Relaxed crystal structures

Nb5Se2S2 (C2/m), relaxed in r2SCAN+rVV10:
{"group": "C2/m", "cell": {"a": 13.678, "b": 3.383, "c": 9.469, "beta": 132.87}, "sites": [["Nb", "2a", 0, 0, 0], ["Nb", "4i", 0.3057, 0, 0.6789], ["Nb", "4i", 0.3717, 0, 0.0738], ["Se", "4i", 0.0553, 0, 0.3504], ["S", "4i", 0.2638, 0, 0.2027]]}

Nb2CS (P63/mmc), relaxed in r2SCAN+rVV10:
{"group": "P6_3/mmc", "cell": {"a": 3.314, "c": 11.534}, "sites": [["Nb", "4f", "1/3", "2/3", 0.5945], ["C", "2a", 0, 0, 0], ["S", "2c", "1/3", "2/3", 0.25]]}

TaNb4Se2S2 (C2/m), relaxed in r2SCAN+rVV10:
{"group": "C2/m", "cell": {"a": 13.692, "b": 3.371, "c": 9.485, "beta": 132.91}, "sites": [["Ta", "2a", 0, 0, 0], ["Nb", "4i", 0.3054, 0, 0.6803], ["Nb", "4i", 0.3732, 0, 0.0762], ["Se", "4i", 0.056, 0, 0.3516], ["S", "4i", 0.2639, 0, 0.2022]]}

TaNb4Se2S2 (C2/m), relaxed in LDA:
{"group": "C2/m", "cell": {"a": 13.524, "b": 3.317, "c": 9.429, "beta": 133.07}, "sites": [["Ta", "2a", 0, 0, 0], ["Nb", "4i", 0.3038, 0, 0.68], ["Nb", "4i", 0.3733, 0, 0.077], ["Se", "4i", 0.0562, 0, 0.3506], ["S", "4i", 0.264, 0, 0.2025]]}
